Relaxed point defects in Ca7Ge3N2 (I4/mmm)

Each is one defect in a periodic cell, named by the atoms that it adds and removes. Nearby atoms may have rearranged, and its site needn't be the most stable one. Unless it was free, the lattice is the bulk crystal's, which may come from another functional.

One N vacancy (Ca56Ge24N15, net moment 0.6 μB), relaxed in r2SCAN:
95
Lattice="0 -9.59 0 -9.59 -9.59 0 0 -19.1801 -24.4858" pbc="T T T"
Ca -4.795 -23.975 -24.466
Ge -7.229 -31.131 -24.444
Ge -7.229 -26.409 -24.444
Ge -2.361 -26.409 -24.444
Ge -2.361 -21.541 -24.444
Ca -7.053 -28.77 -22.195
Ca -2.537 -28.77 -22.195
Ca 0 -26.233 -22.195
Ca 0 -21.717 -22.195
Ca -7.176 -33.565 -22.134
Ca -4.795 -31.184 -22.134
N -4.795 -28.77 -22.069
Ca -4.795 -26.356 -22.134
Ca -2.414 -23.975 -22.134
N 0 -23.975 -22.069
N -4.795 -23.975 -22.022
Ge -7.305 -31.055 -20.16
Ge -7.305 -26.486 -20.16
Ge -2.285 -26.486 -20.16
Ge -2.285 -21.465 -20.16
Ca -4.795 -23.975 -19.652
Ca -4.795 -28.77 -19.648
Ca 0 -23.975 -19.648
Ca 0 -19.18 -19.347
Ca -7.191 -26.372 -17.025
Ca -7.191 -21.579 -17.025
Ca -2.399 -21.579 -17.025
Ca -2.399 -16.781 -17.025
Ge -4.795 -23.975 -16.605
Ge -4.795 -19.18 -16.596
Ge 0 -14.385 -16.596
Ge 0 -19.18 -16.476
N -7.188 -26.368 -14.653
N -7.188 -21.582 -14.653
N -2.402 -21.582 -14.653
N -2.402 -16.778 -14.653
Ca -7.189 -23.975 -14.551
Ca -4.795 -21.581 -14.551
Ca -4.795 -16.78 -14.551
Ca -2.401 -14.385 -14.551
Ca -7.187 -19.18 -14.541
Ca -2.403 -19.18 -14.541
Ca 0 -16.777 -14.541
Ca 0 -11.993 -14.541
Ca -7.187 -21.583 -12.233
Ge -4.795 -19.18 -12.231
Ca -7.187 -16.777 -12.233
Ca -2.403 -16.777 -12.233
Ge -4.795 -14.385 -12.229
Ge 0 -14.385 -12.231
Ca -2.403 -11.993 -12.233
Ge 0 -9.59 -12.226
Ca -7.192 -23.975 -9.916
Ca -4.795 -21.578 -9.916
Ca -7.19 -19.18 -9.924
Ca -2.4 -19.18 -9.924
Ca -4.795 -16.782 -9.916
Ca 0 -16.78 -9.924
Ca -2.398 -14.385 -9.916
Ca 0 -11.99 -9.924
N -7.191 -21.579 -9.811
N -7.191 -16.781 -9.811
N -2.399 -16.781 -9.811
N -2.399 -11.989 -9.811
Ge -4.795 -19.18 -7.88
Ge -4.795 -14.385 -7.866
Ge 0 -14.385 -7.88
Ge 0 -9.59 -7.897
Ca -7.198 -21.572 -7.44
Ca -7.198 -16.788 -7.44
Ca -2.392 -16.788 -7.44
Ca -2.392 -11.982 -7.44
Ca -4.795 -14.385 -4.784
Ca -4.795 -9.59 -4.817
Ca 0 -9.59 -4.838
Ca 0 -4.795 -4.817
Ge -7.181 -16.771 -4.366
Ge -7.181 -11.999 -4.366
Ge -2.409 -11.999 -4.366
Ge -2.409 -7.181 -4.366
N -4.795 -14.385 -2.379
Ca -7.177 -9.59 -2.37
N -4.795 -9.59 -2.429
Ca -2.413 -9.59 -2.37
N 0 -9.59 -2.443
Ca 0 -7.177 -2.37
N 0 -4.795 -2.429
Ca 0 -2.413 -2.37
Ca -7.189 -14.385 -2.317
Ca -4.795 -11.991 -2.317
Ca -4.795 -7.189 -2.317
Ca -2.401 -4.795 -2.317
Ca 0 -9.59 -0.197
Ca -4.795 -9.59 -0.036
Ca 0 -4.795 -0.036
